Relaxed structures: amorphous As24Ge11.5Sb10Te42S12.5

A learned potential made each cell by melting and quenching, and set its density. DFT then relaxed only the atoms.

A cell of the glass (As20Ge9S10Sb8Te34), relaxed in r2SCAN-D3:
81
Lattice="13.6956 0 0 0 13.6956 0 0 0 13.6956" pbc="T T T"
As 0.46 4.287 0.092
S 7.704 8.608 0.122
Ge 1.024 11.062 0.102
Te 8.928 4.819 0.431
Sb 11.39 6.504 0.618
Te 0.349 8.575 0.769
Te 11.256 13.183 0.92
As 4.235 1.051 1.147
As 1.013 2.241 1.39
Te 4.254 9.557 1.509
S 8.331 0.857 1.955
Sb 9.959 2.69 2.105
Ge 8.262 9.006 2.226
Te 5.86 5.883 2.292
Te 1.519 12.286 2.336
As 3.197 2.934 2.368
Te 10.811 8.658 2.458
As 3.735 7.309 2.784
S 7.885 11.189 2.783
Sb 12.569 11.867 3.155
Te 12.328 5.126 3.623
As 7.281 7.442 3.827
Te 8.556 3.953 4.235
Te 0.963 9.008 4.344
As 2.92 1.51 4.398
Sb 5.185 8.943 4.469
Te 0.889 6.251 4.638
As 9.219 11.141 4.622
Te 13.255 0.245 4.95
Te 9.29 0.06 5.435
Te 5.326 2.17 5.394
S 1.724 3.15 5.397
Ge 10.496 5.166 5.505
Te 6.146 12.97 5.787
As 9.678 7.48 6.073
S 11.804 10.552 6.323
Te 7.532 10.354 6.48
Te 3.59 12.365 6.63
S 4.484 5.569 6.791
Ge 5.559 7.595 6.78
Ge 12.776 12.437 7.034
Sb 0.125 9.241 7.12
Te 11.573 3.58 7.175
Ge 2.258 2.853 7.531
As 2.549 6.366 7.65
As 7.872 7.174 7.745
As 4.657 2.485 7.914
As 9.14 12.937 8.003
S 0.786 11.441 8.087
Sb 7.657 4.529 8.172
Te 11.162 7.404 8.287
S 0.954 1.232 8.359
Te 4.294 9.156 8.518
S 1.495 4.598 8.623
Ge 4.183 0.181 8.674
Te 11.46 0.116 8.836
Sb 10.412 10.062 9.284
As 7.648 0.857 9.406
Te 9.97 3.762 9.619
As 3.44 7.047 9.807
S 5.954 13.089 9.822
As 2.103 0.302 10.071
Te 7.811 9.867 10.339
Te 0.987 7.807 10.36
Te 6.405 5.225 10.617
As 2.53 2.339 11.477
Te 9.192 0.402 11.604
Te 13.685 2.998 11.576
Te 10.639 6.86 11.664
As 8.144 3.698 11.763
Te 11.697 9.482 11.766
Te 2.852 11.105 11.961
Te 12.926 12.469 12.524
As 4.149 8.949 12.631
Ge 2.039 7.659 12.736
Sb 8.609 10.724 12.885
Te 5.78 2.571 13.27
As 2.211 0.828 13.43
Te 2.857 5.29 13.402
Te 6.138 12.106 13.514
Ge 7.42 0.608 13.555

A cell of the glass (As18Ge9S10Sb8Te33), relaxed in r2SCAN-D3:
78
Lattice="13.5343 0 0 0 13.5343 0 0 0 13.5343" pbc="T T T"
Ge 4.763 4.782 0.201
Te 12.27 1.206 0.335
As 9.697 4.489 0.447
As 4.217 6.913 1.314
As 13.102 8.516 1.252
Te 9.464 9.792 1.274
As 7.595 11.659 1.264
Te 5.892 1.097 1.665
Te 11.977 4.501 1.809
Te 7.918 5.354 2.044
As 4.256 10.868 2.122
Ge 4.668 3.308 2.195
Te 2.076 3.274 2.426
Te 9.457 13.239 2.408
Sb 3.034 13.328 2.567
As 2.365 5.946 2.723
Te 11.603 7.013 2.831
Te 1.449 9.039 3.02
S 6.318 11.196 3.047
As 7.974 1.754 3.243
Te 0.642 11.813 3.337
Te 12.575 1.137 4.164
S 5.379 3.933 4.221
Ge 4.028 5.722 4.57
Te 5.608 7.801 4.595
Te 10.897 10.887 4.616
Te 9.018 4.283 5.054
Te 4.151 13.254 5.08
Te 7.894 0.278 5.378
Te 12.818 4.624 5.588
As 8.778 9.75 5.808
Ge 1.645 12.521 5.945
Te 10.499 7.883 6.247
Sb 0.867 6.793 6.25
As 11.58 0.565 6.453
S 2.552 10.487 6.681
Te 2.82 2.972 6.777
Ge 8.685 6.117 6.827
As 3.207 5.549 6.892
Te 12.23 11.499 6.93
Te 6.412 7.381 7.193
Te 7.026 2.148 7.269
Ge 9.69 3.157 7.483
Ge 0.378 3.346 7.556
S 13.152 1.276 8.034
As 8.988 10.94 8.002
Te 6.431 11.503 8.217
As 1.417 10.464 8.609
S 9.202 5.084 8.716
As 13.377 7.075 8.698
S 3.056 13.475 9.025
Ge 7.131 0.294 9.193
As 9.185 8.834 9.36
Te 2.121 8.116 9.495
As 9.604 0.007 9.557
Te 0.004 4.714 9.788
As 3.304 11.411 9.92
Sb 6.078 3.609 10.294
As 3.382 3.664 10.333
Te 10.219 2.42 10.587
Te 11.451 9.242 10.632
S 12.769 12.595 10.551
Ge 3.707 1.229 10.741
Te 7.147 9.114 10.974
Sb 13 1.437 11.071
As 6.131 1.095 11.315
Te 9.05 12.363 11.84
S 6.502 4.902 12.311
Te 10.187 6.576 12.416
Sb 2.148 11.701 12.369
S 2.366 0.625 12.484
Sb 11.649 11.414 12.453
S 3.007 3.906 12.585
Te 2.84 7.898 12.81
Te 4.848 11.137 13.094
Sb 9.521 1.552 13.318
Te 0.547 6.513 13.359
Sb 7.868 7.78 13.418

A cell of the glass (As20Ge9S10Sb8Te34), relaxed in r2SCAN-D3:
81
Lattice="13.6956 0 0 0 13.6956 0 0 0 13.6956" pbc="T T T"
Te 12.136 4.072 0.211
Te 10.208 7.167 0.185
As 6.387 4.678 0.347
Sb 7.744 1.182 0.376
Te 13.569 8.145 0.505
As 12.598 1.509 0.554
Te 4.071 7.307 0.903
As 1.686 6.368 1.336
Te 4.845 2.035 1.428
As 1.146 1.725 1.574
As 9.965 4.857 1.568
As 1.241 12.944 1.898
Sb 11.184 11.342 2.305
Te 7.902 9.653 2.496
Ge 11.421 1.424 2.692
As 12.157 5.179 2.68
Te 8.915 2.005 2.891
As 6.728 7.233 2.896
Te 13.269 9.538 2.973
As 3.759 10.65 3.401
S 12.193 13.234 3.612
As 2.588 4.114 3.686
As 2.973 13.033 3.664
As 0.863 2.313 3.999
Te 1.549 6.482 4.011
S 8.289 6.124 4.117
As 12.265 3.204 4.159
S 5.362 7.681 4.592
Te 6.039 3.052 4.825
Ge 7.695 10.391 4.94
As 9.002 12.487 5.14
As 2.25 9.778 5.209
Ge 5.334 11.004 5.261
S 5.412 13.248 5.397
Te 10.868 8.366 5.457
Te 1.27 12.239 5.498
As 3.809 4.092 5.864
Sb 7.028 6.549 6.218
As 8.542 8.782 6.563
Ge 7.247 13.312 6.653
Te 2.367 2.152 6.88
Te 7.64 2.232 6.88
Te 10.655 11.772 7.025
Te 4.071 9.755 7.13
Te 13.46 5.286 7.392
Ge 11.394 6.846 7.537
As 1.484 7.25 7.643
Te 9.443 5.171 7.725
Te 11.629 1.813 7.921
Te 3.609 6.063 8.557
Te 4.366 1.578 8.748
Te 6.779 11.746 8.706
Te 0.61 13.627 8.666
As 9.952 13.595 8.796
Ge 8.645 9.77 8.99
S 6.928 8.121 9.427
Te 3.144 12.826 9.394
Te 11.642 8.394 9.625
Ge 0.486 7.962 9.825
S 6.536 4.576 9.984
S 11.28 12.441 10.217
Sb 8.28 6.324 10.348
Te 12.253 2.833 10.366
Te 1.149 10.373 10.523
As 0.062 0.78 11.134
Sb 3.676 6.961 11.343
Te 5.965 0.483 11.375
Te 1.932 2.586 11.575
Te 1.004 6.169 11.701
S 5.004 10.225 11.66
Sb 4.928 4.371 11.793
Ge 10.261 12.589 12.227
S 9.813 1.009 12.499
Te 8.445 10.76 12.474
Sb 2.85 9.68 12.729
Ge 3.91 1.321 12.825
S 7.997 3.406 13.038
Te 7.387 7.086 13.201
Sb 5.921 11.914 13.158
Te 2.51 12.698 13.27
Te 12.36 11.668 13.471

A cell of the glass (As20Ge10S10Sb8Te34), relaxed in r2SCAN-D3:
82
Lattice="13.7421 0 0 0 13.7421 0 0 0 13.7421" pbc="T T T"
Te 8.442 0.897 0.168
Te 3.167 0.62 0.527
Te 6.481 2.775 0.678
As 2.361 4.17 1.088
Te 12.871 1.363 1.413
Te 8.877 6.157 1.375
Ge 13.446 6.393 1.428
Ge 10.98 3.532 1.506
As 2.136 6.602 1.48
S 12.289 8.256 1.532
As 4.519 10.758 1.56
Te 5.371 8.277 1.737
As 2.066 10.497 1.85
Ge 10.786 12.471 1.898
S 9.378 10.701 2.268
Ge 0.488 3.204 2.517
S 4.074 3.806 2.464
Ge 9.348 0.635 2.653
S 12.704 11.734 2.837
S 12.628 4.837 2.931
Te 1.82 12.57 3.491
Te 4.503 13.269 3.756
Te 9.791 2.815 3.902
As 2.348 6.735 3.928
As 11.773 9.943 3.909
S 7.859 13.463 4.118
As 4.603 7.891 4.192
Ge 8.545 11.333 4.248
Ge 3.2 4.492 4.413
Te 10.218 7.233 4.437
Te 6.475 6.013 4.53
Te 1.431 2.628 4.842
S 7.072 9.975 4.972
Te 0.2 9.215 5.136
Sb 11.946 0.054 5.533
As 5.979 2.354 5.601
Ge 12.334 7.387 6.018
As 4.121 0.801 6.058
Te 10.557 11.298 6.052
As 4.852 4.518 6.228
Sb 5.681 12.219 6.266
As 12.937 5.049 6.446
Sb 8.483 7.251 6.669
Te 3.497 10.52 6.764
As 9.317 4.728 6.945
Te 0.528 13.023 6.954
S 2.484 7.085 7.119
Te 10.822 1.607 7.515
Ge 1.188 5.417 7.891
Te 6.717 1.768 8.016
Te 2.77 3.281 8.114
Te 11.114 7.99 8.269
As 11.296 5.315 8.353
Sb 4.572 6.971 8.451
Te 6.823 10.534 8.841
Te 7.697 4.21 8.941
Sb 3.937 10.603 9.54
As 11.173 0.203 9.703
Te 0.512 10.566 9.714
Sb 0.141 13.458 9.691
Sb 13.694 3.054 10.019
Te 4.236 4.704 10.169
Te 0.427 5.859 10.333
S 3.642 8.288 10.307
Te 3.96 0.216 10.575
Te 9.362 6.69 10.773
As 7.221 8.064 11.045
Te 7.494 11.885 11.127
Te 11.187 2.376 11.19
S 0.889 2.152 12.107
As 3.133 2.234 12.186
Te 0.323 9.542 12.249
Te 5.772 6.239 12.463
Te 10.486 9.925 12.673
As 7.807 9.837 12.814
As 4.085 10.749 12.849
As 5.061 13.035 12.754
Sb 8.031 4.603 12.921
Te 12.498 5.314 13.017
Te 11.113 12.736 13.08
As 1.751 11.563 13.319
Ge 10.735 7.328 13.585

A cell of the glass (As18Ge9S10Sb8Te33), relaxed in r2SCAN-D3:
78
Lattice="13.5343 0 0 0 13.5343 0 0 0 13.5343" pbc="T T T"
Te 0.686 8.387 0.084
Te 10.655 0.408 0.184
Te 6.89 3.587 0.339
Ge 7.799 11.016 0.635
Te 6.16 7.716 0.909
Te 5.373 10.335 1.316
Te 3.21 2.934 1.421
Sb 13.42 10.734 1.368
Te 1.033 1.4 1.937
As 0.696 6.548 1.97
As 10.402 6.836 2.333
Te 9.464 10.66 2.6
S 1.95 10.928 2.606
As 2.698 7.44 3.227
Te 9.55 4.5 3.298
Ge 6.99 7.423 3.39
As 6.983 4.956 3.646
Te 4.353 12.876 3.554
As 12.516 7.096 3.684
Ge 1.692 12.997 3.693
Sb 12.214 13.37 3.794
As 9.241 8.336 3.914
Te 9.362 0.782 4.01
Te 5.36 1.747 4.162
As 3.445 5.313 4.216
Te 12.887 4.556 4.371
S 5.519 8.264 4.892
As 1.315 8.552 5.038
Te 12.073 10.856 5.136
Ge 1.516 5.039 5.759
Te 12.904 1.493 5.921
As 4.653 6.507 6.067
Sb 8.922 11.511 6.053
Te 6.757 4.888 6.272
Sb 10.128 2.006 6.42
Te 2.63 10.391 6.425
As 6.55 1.147 6.46
S 1.338 7.043 6.746
Te 6.212 12.133 6.878
Sb 0.329 11.81 7.134
As 11.722 8.306 7.247
As 1.743 3.319 7.618
Te 10.73 5.971 7.555
Te 8.049 7.469 7.635
Te 10.01 13.221 8.002
S 3.92 3.765 8.089
Ge 4.851 1.669 8.172
Te 9.581 9.739 8.326
Te 5.654 8.924 8.424
Te 2.955 13.472 8.659
Te 0.232 4.804 9.247
As 13.12 8.45 9.324
S 12.894 10.732 9.261
Te 12.33 1.06 9.896
Te 6.728 1.564 10.015
As 5.969 5.154 10.044
As 3.873 6.541 10.262
Sb 4.72 12.277 10.549
Te 11.03 7.441 10.626
As 5.126 8.528 10.99
Te 8.22 12.013 11.042
S 9.702 3.356 11.076
S 7.591 6.316 11.142
Te 2.997 10.091 11.143
S 1.872 1.977 11.274
Sb 11.673 12.184 11.472
Ge 5.597 3.284 11.634
Ge 1.091 4.035 11.582
Ge 11.507 2.389 11.947
As 8.304 9.623 12.203
Ge 3.689 1.996 12.564
Te 2.934 5.621 12.573
Te 0.67 12.248 12.641
Sb 8.966 5.056 12.71
S 4.233 13.365 12.759
Te 10.823 9.177 12.86
S 12.819 3.933 12.978
As 7.99 13.381 13.261

A cell of the glass (As20Ge9S10Sb8Te34), relaxed in r2SCAN-D3:
81
Lattice="13.6956 0 0 0 13.6956 0 0 0 13.6956" pbc="T T T"
S 3.299 5.981 0.478
Te 0.243 13.314 0.459
Ge 5.762 10.545 0.606
Ge 6.146 3.63 0.69
Te 7.729 5.743 0.712
Ge 2.728 12.556 0.808
As 4.468 0.621 0.877
Sb 10.344 4.59 1.228
Ge 1.12 5.932 1.162
Te 10.448 12.007 1.174
As 4.275 4.596 1.991
S 6.993 2.233 2.229
As 11.646 8.244 2.243
Te 0.415 3.677 2.303
Te 0.636 8.152 2.406
Te 8.342 8.684 2.832
Sb 10.03 0.564 2.901
As 6.254 5.981 2.97
Te 2.696 11.587 3.23
Te 11.714 10.679 3.283
Sb 5.934 10.161 3.361
Ge 7.299 3.821 3.832
Te 9.928 3.979 3.924
Te 4.188 7.978 3.939
Te 7.642 13.235 4.021
Te 3.516 1.986 4.266
Te 1.589 0.08 4.491
Te 11.526 7.48 4.773
As 9.131 8.506 5.334
Te 11.412 13.651 5.33
As 5.239 1.107 6.024
As 6.409 3.289 6.082
Te 1.875 5.307 6.186
Sb 9.135 12.159 6.154
Te 7.699 6.501 6.298
Te 1.864 9.503 6.264
As 0.679 3.036 6.466
Ge 5.301 7.743 6.517
Te 6.106 10.3 6.794
Sb 8.803 2.274 6.938
Sb 13.585 11.604 7.28
S 11.77 9.919 7.395
As 3.658 11.081 7.378
S 8.185 0.061 7.799
As 1.863 1.329 7.834
Te 11.936 6.059 7.819
As 4.166 2.184 8.01
Te 12.258 3.353 8.109
Te 3.487 6.053 8.471
S 12.13 13.548 8.615
As 1.834 8.208 9.039
S 8.847 9.361 9.083
Ge 11.025 9.515 9.474
S 0.848 11.34 9.537
Te 4.984 0.249 9.569
As 3.542 9.911 9.623
Te 8.812 2.835 9.708
As 7.865 5.248 9.913
Te 5.388 8.138 9.998
As 1.349 2.067 10.103
Ge 11.666 7.2 10.159
As 13.22 13.02 10.435
Te 1.993 4.578 10.532
Sb 7.313 10.531 10.608
As 2.975 0.5 11.207
S 6.06 4.761 11.226
As 11.576 11.219 11.189
S 1.909 7.781 11.382
Te 9.381 12.472 11.514
Te 9.721 6.286 11.648
Ge 13.451 7.598 11.864
Te 11.862 2.408 11.966
As 6.2 2.639 12.141
As 3.779 2.226 12.763
Te 7.537 9.115 13.054
S 13.302 5.799 13.193
Te 12.764 9.833 13.166
Te 3.326 10.301 13.35
Sb 0.611 2.318 13.462
Te 9.699 2.139 13.615
Te 6.517 12.984 13.601
